Relaxed surfaces of FeCoB8 (P-4m2)

Miller indices refer to the conventional cell with roughly a = 3.6 Å, c = 5.2 Å. A slab's termination, or an adsorbate's site, needn't be the most stable one. Unless it was free, the lattice is the bulk crystal's, which may come from another functional.

A (001) slab (32 B, 4 Co and 4 Fe atoms), relaxed in r2SCAN with the first 20 atoms held:
40
Lattice="3.6246 0 0 0 7.2492 0 0 0 23.1558" pbc="T T F"
B 0.896 1.812 9.667
B 2.728 1.812 9.667
B 0.896 5.437 9.667
B 2.728 5.437 9.667
Fe 0 0 10.31
Fe 0 3.625 10.31
B 1.812 0.896 10.952
B 1.812 2.728 10.952
B 1.812 4.521 10.952
B 1.812 6.353 10.952
B 0 0.91 12.204
B 0 2.715 12.204
B 0 4.534 12.204
B 0 6.339 12.204
Co 1.812 1.812 12.877
Co 1.812 5.437 12.877
B 0.91 0 13.549
B 2.715 0 13.549
B 0.91 3.625 13.549
B 2.715 3.625 13.549
B 0 2.829 6.903
B 0 4.417 6.902
B 0 1.269 7.315
B 0 5.977 7.316
Co 1.812 1.837 7.858
Co 1.812 5.407 7.854
B 0.886 7.246 8.154
B 2.739 7.246 8.154
B 0.903 3.622 8.372
B 2.722 3.622 8.372
B 0.885 1.807 14.875
B 2.74 1.807 14.875
Fe 0 0.007 15.395
Fe 0 3.61 15.392
B 0.847 5.433 15.425
B 2.777 5.433 15.425
B 1.812 4.129 15.853
B 1.812 6.736 15.858
B 1.812 1.03 16.276
B 1.812 2.587 16.274

A (110) slab (64 B, 8 Co and 8 Fe atoms), relaxed in r2SCAN:
80
Lattice="5.126 0 0 0 10.2681 0 0 0 23.1243" pbc="T T F"
B 4.499 0.586 6.948
B 0.63 4.555 6.948
B 4.508 5.623 6.89
B 0.62 9.786 6.89
B 3.302 1.82 7.091
B 1.826 3.321 7.091
B 1.618 1.625 7.286
B 3.511 3.516 7.286
B 3.447 6.794 7.35
B 1.682 8.616 7.35
Fe 2.577 0.05 7.701
Fe 2.551 5.091 7.701
Co 0.001 2.571 7.773
Co 0.001 7.705 7.849
B 1.94 7.051 8.167
B 3.188 8.358 8.167
B 0.597 5.75 8.33
B 4.532 9.659 8.33
B 0.602 0.714 8.429
B 4.527 4.427 8.429
B 1.945 0.704 9.626
B 3.184 4.437 9.626
B 1.887 5.774 9.595
B 3.241 9.635 9.595
B 4.438 1.905 9.682
B 0.691 3.236 9.682
B 4.496 7.017 9.688
B 0.632 8.392 9.688
Co 2.564 7.705 10.227
Fe 0.007 0.02 10.304
Fe 5.121 5.121 10.304
Co 2.564 2.571 10.442
B 3.235 0.672 10.879
B 0.661 1.917 10.926
B 4.467 3.224 10.926
B 1.893 4.469 10.879
B 3.214 5.779 10.852
B 0.679 7.033 10.894
B 4.449 8.376 10.894
B 1.914 9.63 10.852
B 1.886 1.899 12.241
B 3.242 3.242 12.241
B 1.904 7.051 12.209
B 3.224 8.358 12.209
B 4.477 0.645 12.283
B 0.651 4.496 12.283
B 4.456 5.806 12.256
B 0.672 9.603 12.256
Co 0.001 7.705 12.693
Fe 2.558 5.154 12.832
Fe 2.57 10.255 12.832
Co 0.001 2.571 12.908
B 3.195 1.883 13.447
B 1.933 3.258 13.447
B 0.678 0.64 13.54
B 4.45 4.501 13.54
B 0.621 5.838 13.509
B 3.254 7.039 13.453
B 1.875 8.37 13.453
B 4.508 9.571 13.509
B 1.964 5.848 14.706
B 3.165 9.561 14.706
B 1.969 0.616 14.805
B 3.16 4.525 14.805
B 0.625 1.917 14.969
B 4.503 3.224 14.969
Co 2.564 2.571 15.286
Fe 5.114 5.184 15.435
Co 2.564 7.705 15.362
Fe 0.014 10.225 15.435
B 4.245 1.66 15.785
B 0.884 3.481 15.785
B 0.948 6.759 15.85
B 4.181 8.65 15.85
B 4.389 6.954 16.044
B 0.739 8.455 16.044
B 3.183 0.489 16.245
B 1.945 4.652 16.245
B 3.193 5.72 16.187
B 1.936 9.689 16.187

A (112) slab (48 B, 6 Co and 6 Fe atoms), relaxed in r2SCAN:
60
Lattice="5.126 0 0 0 7.2549 0 0 0 25.0119" pbc="T T F"
B 4.595 1.822 7.413
B 1.572 5.648 7.846
B 3.047 4.571 8.014
B 3.168 6.324 7.953
B 3.405 0.854 8.139
Fe 5.025 3.675 8.124
B 3.366 2.78 8.204
Co 5.103 7.186 8.164
B 1.871 0.042 8.541
B 0.821 1.849 8.476
B 1.783 3.573 8.739
B 4.375 5.419 8.861
B 4.357 0.864 9.824
Fe 2.443 1.81 9.792
B 4.35 2.683 9.807
B 0.485 4.507 9.81
Co 2.424 5.504 9.887
B 0.516 6.34 9.899
B 0.467 1.778 10.624
B 1.783 3.584 10.635
B 3.039 0.034 10.716
B 4.367 5.444 10.757
B 3.09 2.727 11.524
Fe 4.952 0.01 11.648
B 1.734 0.95 11.564
Co 4.992 3.62 11.641
B 3.073 4.548 11.611
B 1.725 6.399 11.574
B 3.02 0.011 12.511
B 4.358 1.81 12.52
B 1.795 3.656 12.492
B 0.457 5.456 12.501
B 0.51 0.919 13.401
Co 2.43 1.847 13.371
B 4.297 4.517 13.448
Fe 2.389 5.457 13.364
B 4.288 6.323 13.438
B 0.527 2.74 13.488
B 1.804 0.023 14.255
B 0.476 5.433 14.296
B 4.346 1.883 14.377
B 3.03 3.689 14.388
B 3.079 6.382 15.112
Co 4.987 7.218 15.125
B 3.048 0.959 15.202
B 1.787 2.784 15.205
Fe 5.006 3.657 15.22
B 1.794 4.602 15.188
B 1.812 0.048 16.151
B 4.346 1.894 16.273
B 3.384 3.618 16.536
B 4.434 5.425 16.471
B 0.803 2.687 16.808
Co 2.54 5.536 16.848
Fe 2.462 1.792 16.888
B 0.842 4.613 16.873
B 0.484 0.896 16.997
B 0.605 6.398 17.059
B 4.135 7.074 17.165
B 2.032 3.645 17.598
